Relaxed structures from a DFT study of the reaction O-H* + HfCp2Cl2 → O-Hf(C5H5)2Cl* + HCl (first ligand exchange) on α-cristobalite SiO2(101) with 4.9 single silanols per nm²

They can include metastable forms and reference structures, such as a clean host or a free molecule. Learned potentials proposed many of the starting structures, and made any amorphous part.

A slab (C10Cl2H26HfO64Si32), relaxed in r2SCAN+rVV10 with the first 40 atoms held:
135
Lattice="12.8567 0 0 -2.0524 12.6918 0 0 0 27.5" pbc="T T F"
H 7.08 2.814 6
H 3.353 5.987 6
H -0.375 9.16 6
H 8.755 12.333 6
H 1.73 0.184 6.474
H 10.859 3.357 6.474
H 7.132 6.53 6.474
H 3.405 9.703 6.474
O 5.86 1.102 7.332
O 2.133 4.275 7.332
O 11.262 7.448 7.332
O 7.535 10.621 7.332
Si 6.589 2.542 7.355
Si 2.862 5.715 7.355
Si -0.866 8.888 7.355
Si 8.264 12.061 7.355
Si 2.254 0.295 7.843
O 9.267 0.518 7.773
Si 11.383 3.467 7.843
O 5.539 3.691 7.773
Si 7.656 6.64 7.843
O 1.812 6.864 7.773
Si 3.929 9.813 7.843
O 10.941 10.037 7.773
O 0 2.816 7.898
O 9.129 5.989 7.898
O 5.402 9.162 7.898
O 1.675 12.335 7.898
Si 5.232 0.017 8.345
O 2.383 1.84 8.29
Si 1.505 3.19 8.345
O 11.512 5.013 8.29
Si 10.634 6.363 8.345
O 7.785 8.186 8.29
Si 6.907 9.536 8.345
O 4.058 11.358 8.29
O 7.806 2.577 8.414
O 4.078 5.75 8.414
O 0.351 8.923 8.414
O 9.481 12.096 8.414
Si 1.648 8.068 8.849
Si 10.778 11.24 8.844
Si 9.105 1.72 8.856
O 10.409 2.674 8.863
Si 5.373 4.892 8.857
O 6.682 5.841 8.865
O 2.956 9.015 8.866
O -0.772 12.189 8.865
O 5.292 0.644 9.829
O 1.549 3.827 9.822
O 10.666 6.972 9.839
O 6.958 10.121 9.849
O 10.547 10.671 10.335
O 8.921 1.165 10.364
O 5.131 4.349 10.36
O 1.409 7.529 10.352
O 0.123 2.106 11.201
O 1.836 11.6 11.191
Si 4.647 0.339 11.272
Si 0.893 3.529 11.258
O 9.204 5.312 11.273
Si 10.023 6.707 11.293
O 5.535 8.442 11.309
Si 6.336 9.849 11.31
O 3.596 1.512 11.62
O -0.147 4.713 11.603
O 9.027 7.924 11.649
O 5.321 11.061 11.64
Si -1.756 10.855 11.84
Si 9.409 1.351 11.899
Si 5.636 4.48 11.894
Si 1.939 7.669 11.871
O 7.116 3.854 12.009
O 3.405 7.02 11.986
O -0.286 10.203 11.958
O 10.89 0.739 12.104
O 9.495 2.903 12.337
Si 1.235 10.608 12.322
O -1.628 12.408 12.262
O 5.801 0.336 12.406
Si 12.439 1.093 12.352
O 2.054 3.526 12.381
Si 8.632 4.268 12.382
O 5.738 6.02 12.39
O 11.193 6.685 12.413
Si 4.918 7.413 12.406
O 2.052 9.211 12.369
O 7.486 9.842 12.449
O 8.382 0.532 12.842
Si 3.358 2.644 12.756
O 4.629 3.637 12.842
Si -0.334 5.831 12.756
O 0.914 6.861 12.83
Si 8.849 9.048 12.803
O 10.097 10.076 12.834
Si 5.089 12.192 12.769
O 1.329 11.432 13.72
O -0.225 1.799 13.809
O 8.793 4.886 13.871
O 4.997 8.049 13.894
H 8.515 5.792 14.042
H 4.962 9.007 14.012
H 0.684 1.858 14.135
O 4.908 11.351 14.149
H 3.255 0.973 14.217
O 3.007 1.905 14.164
H 12.105 4.216 14.239
O -0.441 5.129 14.215
O 8.723 8.319 14.249
H -0.179 8.68 14.22
H 1.644 10.995 14.535
H 9.455 8.439 14.862
H 4.556 11.761 14.941
H 1.405 6.311 15.237
C -0.649 8.813 15.182
H -0.547 11.015 15.508
H 11.633 6.734 15.714
C -0.858 10.044 15.859
H 3.536 7.748 15.974
C -1.213 7.782 15.971
C 1.679 6.57 16.246
Cl 2.277 10.393 16.43
C 2.805 7.318 16.642
C -1.512 9.772 17.072
C 11.137 8.37 17.156
Hf 0.756 8.645 17.232
C 0.968 6.197 17.422
H 0.071 5.599 17.455
H 11.088 10.493 17.831
H 10.674 7.847 17.979
C 2.786 7.432 18.052
C 1.664 6.719 18.534
H 3.492 7.982 18.655
Cl 0.516 9.481 19.457
H 1.367 6.633 19.567

A slab (C10Cl2H26HfO64Si32), relaxed in r2SCAN+rVV10 with the first 40 atoms held:
135
Lattice="12.8567 0 0 -2.0524 12.6918 0 0 0 27.5" pbc="T T F"
H 7.08 2.814 6
H 3.353 5.987 6
H -0.375 9.16 6
H 8.755 12.333 6
H 1.73 0.184 6.474
H 10.859 3.357 6.474
H 7.132 6.53 6.474
H 3.405 9.703 6.474
O 5.86 1.102 7.332
O 2.133 4.275 7.332
O 11.262 7.448 7.332
O 7.535 10.621 7.332
Si 6.589 2.542 7.355
Si 2.862 5.715 7.355
Si -0.866 8.888 7.355
Si 8.264 12.061 7.355
Si 2.254 0.295 7.843
O 9.267 0.518 7.773
Si 11.383 3.467 7.843
O 5.539 3.691 7.773
Si 7.656 6.64 7.843
O 1.812 6.864 7.773
Si 3.929 9.813 7.843
O 10.941 10.037 7.773
O 0 2.816 7.898
O 9.129 5.989 7.898
O 5.402 9.162 7.898
O 1.675 12.335 7.898
Si 5.232 0.017 8.345
O 2.383 1.84 8.29
Si 1.505 3.19 8.345
O 11.512 5.013 8.29
Si 10.634 6.363 8.345
O 7.785 8.186 8.29
Si 6.907 9.536 8.345
O 4.058 11.358 8.29
O 7.806 2.577 8.414
O 4.078 5.75 8.414
O 0.351 8.923 8.414
O 9.481 12.096 8.414
Si 10.777 11.241 8.844
Si 9.106 1.718 8.851
O 10.407 2.677 8.862
Si 5.376 4.891 8.855
O 6.68 5.845 8.864
Si 1.651 8.068 8.855
O 2.955 9.018 8.864
O -0.773 12.189 8.866
O 5.264 0.64 9.833
O 1.555 3.831 9.819
O 10.641 6.983 9.84
O 6.928 10.165 9.827
O 8.93 1.125 10.34
O 10.547 10.672 10.337
O 5.169 4.321 10.352
O 1.452 7.536 10.371
O 0.095 2.134 11.195
Si 0.88 3.549 11.248
O 5.481 8.478 11.236
O 1.794 11.631 11.231
Si 4.623 0.366 11.287
O 9.179 5.34 11.279
Si 9.985 6.741 11.295
Si 6.258 9.902 11.267
O 3.587 1.561 11.628
O -0.151 4.75 11.569
O 5.239 11.102 11.611
O 9.007 7.968 11.664
Si 9.406 1.34 11.873
Si 5.65 4.5 11.889
Si 1.92 7.709 11.912
Si 11.059 10.872 11.854
O -0.34 10.205 12.034
O 10.886 0.738 12.119
O 7.12 3.878 12.099
O 3.394 7.105 12.139
O 9.521 2.909 12.231
O 5.756 6.062 12.292
O -1.641 12.428 12.259
O 5.778 0.381 12.415
Si 12.431 1.115 12.35
O 2.024 3.557 12.387
Si 8.657 4.265 12.384
O 11.159 6.712 12.415
Si 4.948 7.455 12.382
O 1.995 9.251 12.398
O 7.414 9.912 12.394
Si 1.18 10.651 12.365
Si -0.371 5.846 12.734
O 8.362 0.558 12.818
Si 3.346 2.695 12.76
O 4.607 3.704 12.835
O 0.877 6.875 12.837
Si 8.757 9.112 12.787
O 10.022 10.12 12.839
Si 5.059 12.222 12.778
O 1.331 11.504 13.729
O -0.192 1.832 13.8
O 5.151 8.162 13.838
O 8.809 4.878 13.877
H 0.708 1.771 14.153
O 2.984 1.999 14.184
H -0.415 4.142 14.181
H 9.7 4.963 14.231
O -0.62 5.087 14.155
H 6.023 8.072 14.245
O 8.435 8.484 14.246
H 4.951 10.549 14.245
O 4.896 11.51 14.22
H -0.769 8.586 14.324
H 3.395 1.148 14.376
H 0.953 11.281 14.596
H 9.166 8.202 14.804
H 1.493 7.326 15.088
H 2.619 9.755 15.248
C -1.211 8.596 15.31
H 10.832 10.662 15.471
C 10.966 9.686 15.909
H -0.847 6.523 16.047
C 1.823 7.816 15.991
C 2.418 9.09 16.075
C 11.599 7.504 16.224
Cl 0.445 11.588 16.68
Hf 0.205 9.232 17.248
C 10.54 9.291 17.19
C 1.726 7.292 17.308
C 10.928 7.94 17.385
C 2.706 9.352 17.441
H 1.32 6.329 17.581
H 3.134 10.263 17.83
H 10.041 9.915 17.915
C 2.302 8.234 18.194
H 10.761 7.359 18.278
H 2.362 8.138 19.265
Cl -0.172 9.519 19.586

A slab (C10Cl2H26HfO64Si32), relaxed in r2SCAN+rVV10 with the first 40 atoms held:
135
Lattice="12.8567 0 0 -2.0524 12.6918 0 0 0 27.5" pbc="T T F"
H 7.08 2.814 6
H 3.353 5.987 6
H -0.375 9.16 6
H 8.755 12.333 6
H 1.73 0.184 6.474
H 10.859 3.357 6.474
H 7.132 6.53 6.474
H 3.405 9.703 6.474
O 5.86 1.102 7.332
O 2.133 4.275 7.332
O 11.262 7.448 7.332
O 7.535 10.621 7.332
Si 6.589 2.542 7.355
Si 2.862 5.715 7.355
Si -0.866 8.888 7.355
Si 8.264 12.061 7.355
Si 2.254 0.295 7.843
O 9.267 0.518 7.773
Si 11.383 3.467 7.843
O 5.539 3.691 7.773
Si 7.656 6.64 7.843
O 1.812 6.864 7.773
Si 3.929 9.813 7.843
O 10.941 10.037 7.773
O 0 2.816 7.898
O 9.129 5.989 7.898
O 5.402 9.162 7.898
O 1.675 12.335 7.898
Si 5.232 0.017 8.345
O 2.383 1.84 8.29
Si 1.505 3.19 8.345
O 11.512 5.013 8.29
Si 10.634 6.363 8.345
O 7.785 8.186 8.29
Si 6.907 9.536 8.345
O 4.058 11.358 8.29
O 7.806 2.577 8.414
O 4.078 5.75 8.414
O 0.351 8.923 8.414
O 9.481 12.096 8.414
Si 9.105 1.72 8.852
O 10.408 2.674 8.864
Si 5.378 4.892 8.856
O 6.68 5.848 8.863
Si 1.647 8.064 8.852
O 2.953 9.016 8.865
Si 10.783 11.239 8.853
O -0.774 12.196 8.863
O 5.252 0.671 9.814
O 1.538 3.84 9.818
O 10.663 7.002 9.822
O 6.906 10.15 9.842
O 1.416 7.488 10.342
O 8.915 1.154 10.356
O 5.196 4.318 10.357
O 10.607 10.677 10.357
O 0.08 2.161 11.202
O 9.188 5.345 11.23
O 1.793 11.664 11.235
Si 4.59 0.41 11.255
Si 0.859 3.582 11.252
Si 9.984 6.757 11.258
O 5.483 8.514 11.332
Si 6.274 9.924 11.311
O 3.546 1.596 11.592
O -0.169 4.78 11.585
O 8.973 7.969 11.585
O 5.278 11.149 11.665
Si 9.399 1.374 11.885
Si 5.654 4.521 11.899
Si 1.918 7.67 11.871
Si 11.088 10.886 11.891
O 3.384 7.029 12.04
O 10.873 0.769 12.132
O -0.294 10.289 12.14
O 7.132 3.919 12.154
O 9.514 2.937 12.272
O 5.763 6.08 12.294
O 2.057 9.232 12.259
O -1.666 12.451 12.279
O 5.765 0.47 12.36
Si 12.423 1.144 12.362
O 2.013 3.595 12.386
Si 8.675 4.314 12.377
O 11.138 6.763 12.391
Si 4.899 7.443 12.409
O 7.455 9.942 12.421
Si 1.262 10.63 12.377
Si 3.328 2.722 12.74
Si -0.398 5.895 12.74
O 4.606 3.708 12.829
O 0.872 6.89 12.832
Si 8.784 9.074 12.758
O 10.039 10.092 12.828
Si 5.018 12.303 12.772
O 8.359 0.596 12.856
O -0.194 1.878 13.801
O 8.912 5.003 13.838
O 1.512 11.32 13.833
O 4.918 8.059 13.901
H 9.833 5.02 14.138
O -0.755 5.149 14.146
H 0.701 1.8 14.16
O 2.974 1.994 14.154
H 8.682 7.394 14.24
O 8.566 8.35 14.19
H 2.423 11.275 14.159
O 4.604 11.696 14.215
H 7.938 11.684 14.239
H 3.339 1.115 14.305
H -0.405 4.259 14.266
H 5.739 8.293 14.347
H 5.18 11.092 14.72
C 8.454 12.055 15.11
H 9.893 1.494 15.165
C 10.447 0.678 15.605
H 7.404 1.231 15.794
H 9.506 10.243 15.865
C 9.297 11.297 15.965
Cl 6.267 10.012 16.24
C 11.245 0.74 16.778
C 7.539 0.915 16.817
H 4.128 11.856 16.97
C 9.769 12.154 16.976
Hf 7.281 11.964 17.311
H 11.419 1.615 17.387
C 4.826 12.525 17.444
H 9.008 2.387 17.623
C 8.386 1.52 17.782
H 10.407 11.87 17.797
C 5.289 12.432 18.771
C 8.273 0.788 18.982
Cl 8.08 10.848 19.266
H 5.018 11.676 19.49
H 8.819 0.972 19.895

A slab (C10Cl2H26HfO64Si32), relaxed in r2SCAN+rVV10 with the first 40 atoms held:
135
Lattice="12.8567 0 0 -2.0524 12.6918 0 0 0 27.5" pbc="T T F"
H 7.08 2.814 6
H 3.353 5.987 6
H -0.375 9.16 6
H 8.755 12.333 6
H 1.73 0.184 6.474
H 10.859 3.357 6.474
H 7.132 6.53 6.474
H 3.405 9.703 6.474
O 5.86 1.102 7.332
O 2.133 4.275 7.332
O 11.262 7.448 7.332
O 7.535 10.621 7.332
Si 6.589 2.542 7.355
Si 2.862 5.715 7.355
Si -0.866 8.888 7.355
Si 8.264 12.061 7.355
Si 2.254 0.294 7.843
O 9.266 0.518 7.774
Si 11.383 3.467 7.843
O 5.539 3.691 7.774
Si 7.656 6.64 7.843
O 1.812 6.864 7.774
Si 3.929 9.813 7.843
O 10.942 10.037 7.774
O 0 2.816 7.898
O 9.129 5.989 7.898
O 5.402 9.162 7.898
O 1.675 12.335 7.898
Si 5.232 0.017 8.345
O 2.383 1.84 8.29
Si 1.505 3.19 8.345
O 11.512 5.013 8.29
Si 10.634 6.363 8.345
O 7.785 8.186 8.29
Si 6.907 9.536 8.345
O 4.058 11.358 8.29
O 7.806 2.577 8.414
O 4.078 5.75 8.414
O 0.351 8.923 8.414
O 9.48 12.096 8.414
Si 9.103 1.72 8.848
Si 10.778 11.241 8.848
O 10.41 2.671 8.864
Si 5.38 4.893 8.852
O 6.68 5.85 8.863
Si 1.649 8.065 8.853
O 2.954 9.017 8.866
O -0.774 12.191 8.866
O 5.267 0.64 9.832
O 1.536 3.791 9.844
O 10.686 7.009 9.819
O 6.914 10.167 9.831
O 8.881 1.152 10.339
O 5.204 4.316 10.348
O 10.562 10.679 10.35
O 1.434 7.503 10.354
O 9.277 5.28 11.194
O 1.769 11.649 11.222
Si 4.621 0.372 11.283
O 0.123 2.119 11.307
Si 0.915 3.533 11.309
Si 10.027 6.711 11.254
O 5.493 8.491 11.267
Si 6.272 9.91 11.287
O 3.607 1.577 11.635
O -0.11 4.738 11.644
O 8.973 7.885 11.596
O 5.264 11.109 11.666
Si 9.413 1.331 11.855
Si 5.705 4.515 11.876
Si 1.937 7.67 11.883
Si 11.067 10.829 11.875
O 10.876 0.667 11.995
O 7.187 3.913 12.093
O 3.408 7.041 12.063
O -0.315 10.201 12.052
O 9.568 2.887 12.266
Si 8.735 4.267 12.347
O 5.806 6.079 12.267
O 2.048 9.225 12.32
Si 1.225 10.615 12.344
O 5.776 0.369 12.412
Si 12.39 1.067 12.386
O 2.079 3.553 12.429
O 11.181 6.738 12.386
Si 4.94 7.437 12.373
O 7.462 9.901 12.386
O -1.689 12.368 12.362
Si 8.759 9.012 12.735
O 8.381 0.575 12.832
Si 3.413 2.705 12.787
O 4.676 3.717 12.824
Si -0.361 5.873 12.77
O 0.905 6.879 12.849
O 10.047 9.995 12.825
Si 5.073 12.253 12.807
O 1.436 11.405 13.74
O 12.505 1.789 13.839
O 8.947 4.995 13.794
O 5.028 8.089 13.857
O 3.182 2.016 14.235
H 9.843 4.944 14.158
O -0.722 5.173 14.194
H 8.675 7.352 14.224
H 5.903 8.264 14.219
O 8.472 8.294 14.169
O 4.986 11.633 14.295
H 3.689 1.218 14.414
H -0.319 4.317 14.376
H -1.166 8.913 14.388
H 4.306 10.982 14.484
H -0.132 1.239 14.599
H 1.503 10.98 14.613
H -0.433 12.344 14.911
H 10.17 10.895 15.018
H 1.192 8.169 15.433
C -0.997 8.553 15.392
C 10.626 11.417 15.844
C -1.048 12.188 15.786
C 0.24 8.144 15.938
H 9.811 8.568 16.271
C 10.863 8.364 16.391
Cl 1.784 10.754 16.711
C 1.259 0.006 17.09
Hf -0.538 10.185 17.206
C 10.168 11.422 17.187
C 0.025 7.738 17.271
H 2.106 0.611 17.375
C 11.497 7.859 17.545
H 9.285 10.924 17.557
C -1.812 12.24 17.943
H 0.783 7.418 17.969
H 11.02 7.641 18.488
H -1.884 12.428 19.001
Cl -0.297 10.058 19.575

A slab (C10ClH25HfO64Si32), relaxed in r2SCAN+rVV10 with the first 40 atoms held:
133
Lattice="12.8567 0 0 -2.0524 12.6918 0 0 0 27.5" pbc="T T F"
H 7.08 2.814 6
H 3.353 5.987 6
H -0.375 9.16 6
H 8.755 12.333 6
H 1.73 0.184 6.474
H 10.859 3.357 6.474
H 7.132 6.53 6.474
H 3.405 9.703 6.474
O 5.86 1.102 7.332
O 2.133 4.275 7.332
O 11.262 7.448 7.332
O 7.535 10.621 7.332
Si 6.589 2.542 7.355
Si 2.862 5.715 7.355
Si -0.866 8.888 7.355
Si 8.264 12.061 7.355
Si 2.254 0.295 7.843
O 9.267 0.518 7.773
Si 11.383 3.467 7.843
O 5.539 3.691 7.773
Si 7.656 6.64 7.843
O 1.812 6.864 7.773
Si 3.929 9.813 7.843
O 10.941 10.037 7.773
O 0 2.816 7.898
O 9.129 5.989 7.898
O 5.402 9.162 7.898
O 1.675 12.335 7.898
Si 5.232 0.017 8.345
O 2.383 1.84 8.29
Si 1.505 3.19 8.345
O 11.512 5.013 8.29
Si 10.634 6.363 8.345
O 7.785 8.186 8.29
Si 6.907 9.536 8.345
O 4.058 11.358 8.29
O 7.806 2.577 8.414
O 4.078 5.75 8.414
O 0.351 8.923 8.414
O 9.481 12.096 8.414
Si 5.378 4.89 8.849
Si 10.775 11.237 8.845
Si 9.109 1.721 8.851
O 10.409 2.679 8.862
O 6.678 5.848 8.863
Si 1.651 8.065 8.854
O 2.952 9.022 8.864
O -0.773 12.187 8.867
O 1.55 3.86 9.808
O 10.687 7.019 9.815
O 6.916 10.178 9.829
O 5.212 0.598 9.854
O 5.201 4.277 10.333
O 10.518 10.659 10.33
O 8.949 1.161 10.356
O 1.469 7.492 10.355
O 0.193 2.119 11.194
Si 0.905 3.572 11.25
O 9.222 5.351 11.195
Si 10.018 6.759 11.251
O 5.474 8.568 11.297
Si 6.291 9.966 11.302
Si 4.634 0.417 11.353
O 1.807 11.698 11.493
O -0.167 4.728 11.603
O 9.006 7.962 11.598
O 3.624 1.64 11.678
O 5.324 11.196 11.683
Si 5.713 4.526 11.849
Si 11.082 10.824 11.833
Si 9.471 1.393 11.874
Si 1.96 7.669 11.889
O -0.313 10.163 11.929
O 10.945 0.775 12.096
O 7.182 3.905 12.095
O 5.848 6.103 12.144
O 3.436 7.059 12.109
O 9.598 2.964 12.237
O -1.619 12.383 12.243
Si 12.501 1.099 12.333
Si 8.72 4.312 12.338
O 2.042 9.215 12.34
O 5.853 0.517 12.408
O 2.062 3.637 12.373
O 11.178 6.751 12.381
Si 4.983 7.449 12.365
O 7.484 9.947 12.396
Si 1.163 10.572 12.467
Si -0.371 5.868 12.735
Si 3.391 2.805 12.78
O 4.669 3.792 12.843
O 0.917 6.843 12.824
Si 8.79 9.073 12.757
O 10.071 10.063 12.848
Si 5.113 12.343 12.811
O 8.443 0.644 12.855
O -0.104 1.791 13.791
O 8.922 5.026 13.796
O 5.173 7.988 13.879
O 1.092 11.076 13.986
H 0.824 1.831 14.071
O 2.997 2.194 14.232
H 9.818 4.971 14.155
O -0.718 5.17 14.168
H 8.681 7.386 14.216
H 6.06 8.226 14.173
O 8.497 8.332 14.177
O 4.905 11.637 14.247
H -0.364 4.286 14.318
H -1.575 11.936 14.626
H 3.627 1.647 14.73
H 3.584 9.481 14.686
H 1.299 8.071 14.888
H 4.316 12.085 14.873
C 2.979 9.37 15.569
C -1.222 11.831 15.637
C 1.775 8.634 15.677
Hf 1.142 11.02 15.956
Cl 4.702 0.284 16.147
H 1.701 1.136 16.081
H 11.153 9.706 16.096
C 1.476 0.129 16.395
C -1.263 10.642 16.406
C 3.242 9.954 16.824
C 1.298 8.766 17
H 4.082 10.589 17.059
H 0.403 8.31 17.392
C 2.196 9.599 17.711
C -0.693 10.93 17.675
C -0.244 12.262 17.66
H 2.323 0.081 18.46
H -0.594 10.241 18.498
H 2.109 9.899 18.744

A slab (C10ClH25HfO64Si32), relaxed in r2SCAN+rVV10 with the first 40 atoms held:
133
Lattice="12.8567 0 0 -2.0524 12.6918 0 0 0 27.5" pbc="T T F"
H 7.08 2.814 6
H 3.353 5.987 6
H -0.375 9.16 6
H 8.755 12.333 6
H 1.73 0.184 6.474
H 10.859 3.357 6.474
H 7.132 6.53 6.474
H 3.405 9.703 6.474
O 5.86 1.102 7.332
O 2.133 4.275 7.332
O 11.262 7.448 7.332
O 7.535 10.621 7.332
Si 6.589 2.542 7.355
Si 2.862 5.715 7.355
Si -0.866 8.888 7.355
Si 8.264 12.061 7.355
Si 2.254 0.295 7.843
O 9.267 0.518 7.773
Si 11.383 3.467 7.843
O 5.539 3.691 7.773
Si 7.656 6.64 7.843
O 1.812 6.864 7.773
Si 3.929 9.813 7.843
O 10.941 10.037 7.773
O 0 2.816 7.898
O 9.129 5.989 7.898
O 5.402 9.162 7.898
O 1.675 12.335 7.898
Si 5.232 0.017 8.345
O 2.383 1.84 8.29
Si 1.505 3.19 8.345
O 11.512 5.013 8.29
Si 10.634 6.363 8.345
O 7.785 8.186 8.29
Si 6.907 9.536 8.345
O 4.058 11.358 8.29
O 7.806 2.577 8.414
O 4.078 5.75 8.414
O 0.351 8.923 8.414
O 9.481 12.096 8.414
Si 9.101 1.719 8.848
Si 5.381 4.895 8.845
O 10.408 2.669 8.866
O 6.681 5.852 8.863
Si 1.65 8.062 8.853
O 2.951 9.02 8.864
Si 10.78 11.24 8.86
O -0.771 12.191 8.863
O 5.208 0.642 9.84
O 1.55 3.829 9.82
O 10.668 6.996 9.828
O 6.945 10.173 9.824
O 8.85 1.148 10.336
O 5.211 4.315 10.339
O 1.465 7.453 10.34
O 10.591 10.709 10.378
O 0.128 2.111 11.196
O 9.239 5.305 11.237
O 5.455 8.514 11.212
Si 4.592 0.414 11.317
Si 0.887 3.542 11.258
Si 10.015 6.726 11.273
Si 6.263 9.916 11.256
O 1.77 11.68 11.333
O -0.168 4.726 11.578
O 8.991 7.925 11.62
O 5.255 11.128 11.59
O 3.589 1.612 11.718
Si 9.394 1.32 11.849
Si 5.699 4.544 11.862
Si 1.939 7.65 11.876
Si 11.056 10.882 11.924
O 10.869 0.687 11.958
O 7.16 3.914 12.127
O 3.421 7.056 12.129
O -0.33 10.262 12.148
O 5.833 6.113 12.23
O 2.033 9.214 12.239
Si 12.377 1.124 12.335
O 9.529 2.877 12.262
O 5.8 0.442 12.397
O 2.035 3.594 12.389
Si 8.712 4.264 12.369
O 11.175 6.726 12.403
Si 4.962 7.466 12.353
O 7.415 9.906 12.392
Si 1.222 10.6 12.416
O -1.702 12.431 12.388
Si -0.368 5.837 12.739
Si 5.047 12.244 12.744
O 8.388 0.526 12.839
Si 3.376 2.784 12.825
O 4.635 3.81 12.817
O 0.909 6.831 12.824
Si 8.743 9.056 12.754
O 10.003 10.062 12.845
O 12.43 1.984 13.71
O 8.933 4.941 13.839
O 5.184 8.149 13.819
O 1.425 11.164 13.923
H -0.468 4.128 14.165
H 9.838 4.899 14.178
O -0.666 5.078 14.151
H 6.092 8.117 14.152
O 8.39 8.335 14.173
H 2.338 11.247 14.226
O 4.705 11.517 14.161
O 3.195 2.23 14.311
H 2.685 5.177 14.337
H 8.761 7.459 14.321
H 5.047 10.628 14.303
H -0.029 1.674 14.539
H 5.25 0.579 15.261
H 5.158 4.795 15.318
C 2.938 5.004 15.372
C 4.242 4.8 15.891
H 0.911 12.174 16.118
C 4.771 0.769 16.208
Hf 3.085 2.616 16.243
C 2.025 4.917 16.436
H 0.953 4.998 16.353
Cl 0.73 2.024 16.565
C 3.567 0.192 16.663
H 6.09 2.32 17.104
C 5.2 1.713 17.168
C 4.128 4.628 17.291
C 2.756 4.668 17.627
C 3.271 0.751 17.932
H 4.946 4.476 17.976
C 4.272 1.687 18.247
H 2.402 0.526 18.529
H 2.337 4.544 18.615
H 4.321 2.285 19.144

A slab (C10ClH25HfO64Si32), relaxed in r2SCAN+rVV10 with the first 40 atoms held:
133
Lattice="12.8567 0 0 -2.0524 12.6918 0 0 0 27.5" pbc="T T F"
H 7.08 2.814 6
H 3.353 5.987 6
H -0.375 9.16 6
H 8.755 12.333 6
H 1.73 0.184 6.474
H 10.859 3.357 6.474
H 7.132 6.53 6.474
H 3.405 9.703 6.474
O 5.86 1.102 7.332
O 2.133 4.275 7.332
O 11.262 7.448 7.332
O 7.535 10.621 7.332
Si 6.589 2.542 7.355
Si 2.862 5.715 7.355
Si -0.866 8.888 7.355
Si 8.264 12.061 7.355
Si 2.254 0.295 7.843
O 9.267 0.518 7.773
Si 11.383 3.467 7.843
O 5.539 3.691 7.773
Si 7.656 6.64 7.843
O 1.812 6.864 7.773
Si 3.929 9.813 7.843
O 10.941 10.037 7.773
O 0 2.816 7.898
O 9.129 5.989 7.898
O 5.402 9.162 7.898
O 1.675 12.335 7.898
Si 5.232 0.017 8.345
O 2.383 1.84 8.29
Si 1.505 3.19 8.345
O 11.512 5.013 8.29
Si 10.634 6.363 8.345
O 7.785 8.186 8.29
Si 6.907 9.536 8.345
O 4.058 11.358 8.29
O 7.806 2.577 8.414
O 4.078 5.75 8.414
O 0.351 8.923 8.414
O 9.481 12.096 8.414
Si 9.109 1.722 8.846
Si 5.379 4.89 8.849
O 10.407 2.68 8.862
O 6.678 5.849 8.863
Si 1.651 8.065 8.854
O 2.952 9.022 8.863
Si 10.778 11.237 8.851
O -0.775 12.191 8.865
O 5.233 0.647 9.834
O 1.523 3.833 9.821
O 10.659 7.015 9.82
O 6.905 10.183 9.825
O 8.945 1.141 10.342
O 5.204 4.275 10.331
O 10.563 10.657 10.344
O 1.471 7.489 10.354
O 9.186 5.373 11.23
Si 4.577 0.431 11.291
O 0.074 2.173 11.251
Si 0.856 3.592 11.264
Si 9.985 6.78 11.259
O 5.447 8.564 11.274
Si 6.241 9.974 11.28
O 1.734 11.708 11.299
O 3.577 1.653 11.635
O -0.166 4.801 11.592
O 8.973 7.991 11.598
O 5.25 11.193 11.635
Si 9.42 1.383 11.868
Si 5.684 4.527 11.857
Si 1.94 7.701 11.892
Si 11.061 10.862 11.872
O 7.152 3.916 12.137
O 5.809 6.106 12.146
O -0.337 10.213 12.079
O 10.877 0.754 12.161
O 9.554 2.954 12.218
O 3.409 7.088 12.154
O -1.657 12.428 12.238
O 2.047 9.267 12.269
O 5.735 0.441 12.42
Si 12.433 1.118 12.384
O 2.014 3.623 12.389
Si 8.696 4.314 12.36
O 11.142 6.788 12.391
Si 4.962 7.462 12.365
O 7.423 9.983 12.39
Si 1.189 10.633 12.387
Si -0.392 5.923 12.739
Si 8.736 9.113 12.741
O 8.342 0.651 12.815
Si 3.351 2.794 12.772
O 4.627 3.787 12.83
O 0.881 6.914 12.833
O 10.008 10.105 12.845
Si 5.034 12.314 12.792
O 8.93 4.975 13.834
O -0.181 1.773 13.855
O 5.216 8.027 13.865
O 1.279 11.252 13.884
H 9.846 4.957 14.147
H 6.141 8.191 14.093
H 2.094 11.691 14.15
H 0.723 1.717 14.197
O 2.995 2.154 14.215
O -0.752 5.203 14.157
O 8.377 8.393 14.163
O 4.834 11.652 14.233
H 8.738 7.512 14.313
H -0.325 4.362 14.35
H 3.688 1.75 14.758
H 7.663 12.088 14.778
H 3.34 9.38 14.974
H 8.475 1.738 15.171
C 7.254 12.438 15.714
C 8.654 0.981 15.919
C 3.559 9.721 15.973
Cl 5.251 0.989 16.188
Hf 4.854 11.878 16.195
H 5.562 8.819 16.344
H 1.812 10.985 16.484
C 4.755 9.449 16.684
C 2.768 10.571 16.763
C 7.216 11.714 16.927
H 7.633 10.731 17.09
C 8.242 1.037 17.273
H 7.699 1.848 17.732
C 4.669 10.094 17.943
C 6.566 12.525 17.898
C 3.457 10.812 17.984
H 5.413 10.056 18.722
H 3.11 11.437 18.793
H 6.392 12.269 18.931
